Relaxed structures from a DFT study of cyclo[SiSiSi] adsorbed on Ru(10-15)

They can include metastable forms and reference structures, such as a clean host or a free molecule. Learned potentials proposed many of the starting structures, and made any amorphous part.

A slab (Ru80Si3), relaxed in rev-vdW-DF2 with the first 40 atoms held:
83
Lattice="12.5651 0 0 -1.1695 10.7792 0 0 0 22.5" pbc="T T F"
Ru 6.883 0.747 6
Ru 6.591 3.442 6
Ru 6.299 6.136 6
Ru 6.006 8.831 6
Ru 0.308 0.034 6.134
Ru 0.016 2.728 6.134
Ru -0.276 5.423 6.134
Ru -0.569 8.118 6.134
Ru 4.544 1.856 6.804
Ru 4.252 4.551 6.804
Ru 3.96 7.246 6.804
Ru 3.667 9.941 6.804
Ru 10.535 1.143 6.937
Ru 10.242 3.838 6.937
Ru 9.95 6.533 6.937
Ru 9.657 9.227 6.937
Ru 2.498 0.271 7.607
Ru 2.205 2.966 7.607
Ru 1.913 5.661 7.607
Ru 1.621 8.355 7.607
Ru 8.196 2.252 7.741
Ru 7.903 4.947 7.741
Ru 7.611 7.642 7.741
Ru 7.318 10.337 7.741
Ru 0.159 1.381 8.411
Ru -0.134 4.075 8.411
Ru -0.426 6.77 8.411
Ru -0.718 9.465 8.411
Ru 6.149 0.667 8.544
Ru 5.857 3.362 8.544
Ru 5.564 6.057 8.544
Ru 5.272 8.752 8.544
Ru 10.385 2.49 9.214
Ru 10.092 5.185 9.214
Ru 9.8 7.88 9.214
Ru 9.508 10.574 9.214
Ru 3.81 1.777 9.348
Ru 3.518 4.471 9.348
Ru 3.225 7.166 9.348
Ru 2.933 9.861 9.348
Ru 8.321 0.892 9.994
Ru 8.026 3.609 9.995
Ru 7.738 6.303 9.994
Ru 7.447 8.977 9.994
Ru 1.766 0.19 10.13
Ru 1.474 2.887 10.135
Ru 1.179 5.581 10.124
Ru 0.892 8.276 10.116
Ru 6.017 2.017 10.827
Ru 5.691 4.708 10.798
Ru 5.416 7.404 10.807
Ru 5.108 10.098 10.799
Ru 11.391 6.685 10.945
Ru 11.097 9.388 10.946
Ru 11.977 1.305 10.96
Ru 11.686 3.987 10.96
Ru 3.926 0.434 11.652
Ru 9.638 2.409 11.655
Ru 3.639 3.115 11.652
Ru 9.339 5.157 11.696
Ru 3.336 5.808 11.67
Ru 9.039 7.797 11.728
Ru 3.049 8.514 11.668
Ru 8.766 10.439 11.696
Ru 0.995 6.938 12.334
Ru 0.698 9.604 12.34
Ru 1.566 1.534 12.357
Ru 1.268 4.226 12.359
Ru 6.953 6.221 12.473
Ru 6.662 8.89 12.474
Ru 7.629 0.78 12.562
Ru 7.328 3.573 12.562
Ru 11.567 5.35 13.13
Ru 11.304 8.042 13.096
Ru 10.984 10.729 13.131
Ru 11.821 2.644 13.167
Ru 5.009 4.65 13.239
Ru 4.724 7.329 13.237
Ru 4.429 10.009 13.239
Ru 5.344 1.944 13.303
Si 9.922 1.018 13.721
Si 9.62 3.829 13.723
Si 7.503 2.179 14.547

A slab (Ru80Si3), relaxed in rev-vdW-DF2 with the first 40 atoms held:
83
Lattice="12.5651 0 0 -1.1695 10.7792 0 0 0 22.5" pbc="T T F"
Ru 6.883 0.747 6
Ru 6.591 3.442 6
Ru 6.299 6.136 6
Ru 6.006 8.831 6
Ru 0.308 0.034 6.134
Ru 0.016 2.728 6.134
Ru -0.276 5.423 6.134
Ru -0.569 8.118 6.134
Ru 4.544 1.856 6.804
Ru 4.252 4.551 6.804
Ru 3.96 7.246 6.804
Ru 3.667 9.941 6.804
Ru 10.535 1.143 6.937
Ru 10.242 3.838 6.937
Ru 9.95 6.533 6.937
Ru 9.657 9.227 6.937
Ru 2.498 0.271 7.607
Ru 2.205 2.966 7.607
Ru 1.913 5.661 7.607
Ru 1.621 8.355 7.607
Ru 8.196 2.252 7.741
Ru 7.903 4.947 7.741
Ru 7.611 7.642 7.741
Ru 7.318 10.337 7.741
Ru 0.159 1.381 8.411
Ru -0.134 4.075 8.411
Ru -0.426 6.77 8.411
Ru -0.718 9.465 8.411
Ru 6.149 0.667 8.544
Ru 5.857 3.362 8.544
Ru 5.564 6.057 8.544
Ru 5.272 8.752 8.544
Ru 10.385 2.49 9.214
Ru 10.092 5.185 9.214
Ru 9.8 7.88 9.214
Ru 9.508 10.574 9.214
Ru 3.81 1.777 9.348
Ru 3.518 4.471 9.348
Ru 3.225 7.166 9.348
Ru 2.933 9.861 9.348
Ru 8.351 0.904 10.011
Ru 8.055 3.602 10.011
Ru 7.762 6.293 10.006
Ru 7.461 8.994 10.014
Ru 1.765 0.204 10.104
Ru 1.478 2.887 10.129
Ru 1.183 5.568 10.104
Ru 0.879 8.275 10.112
Ru 6.009 2.015 10.794
Ru 5.715 4.711 10.795
Ru 5.41 7.397 10.803
Ru 5.114 10.106 10.804
Ru 11.969 1.295 10.93
Ru 11.678 3.997 10.93
Ru 11.381 6.676 10.932
Ru 11.088 9.394 10.931
Ru 3.925 0.436 11.636
Ru 3.632 3.12 11.646
Ru 3.342 5.806 11.637
Ru 3.081 8.515 11.57
Ru 9.636 2.408 11.737
Ru 9.34 5.105 11.749
Ru 9.002 7.795 11.75
Ru 8.749 10.491 11.752
Ru 1.577 1.553 12.322
Ru 1.292 4.211 12.322
Ru 1.035 6.913 12.363
Ru 0.743 9.638 12.364
Ru 7.555 0.819 12.477
Ru 7.254 3.515 12.475
Ru 6.967 6.207 12.478
Ru 6.645 8.904 12.495
Ru 11.889 2.655 13.084
Ru 11.195 8.03 13.104
Ru 5.316 1.944 13.226
Ru 5.022 4.629 13.227
Ru 11.6 5.316 13.152
Ru 11.003 10.771 13.15
Ru 4.699 7.326 13.274
Ru 4.404 10.026 13.273
Si 2.369 8.426 13.91
Si 0.169 6.912 14.636
Si -0.11 9.456 14.632
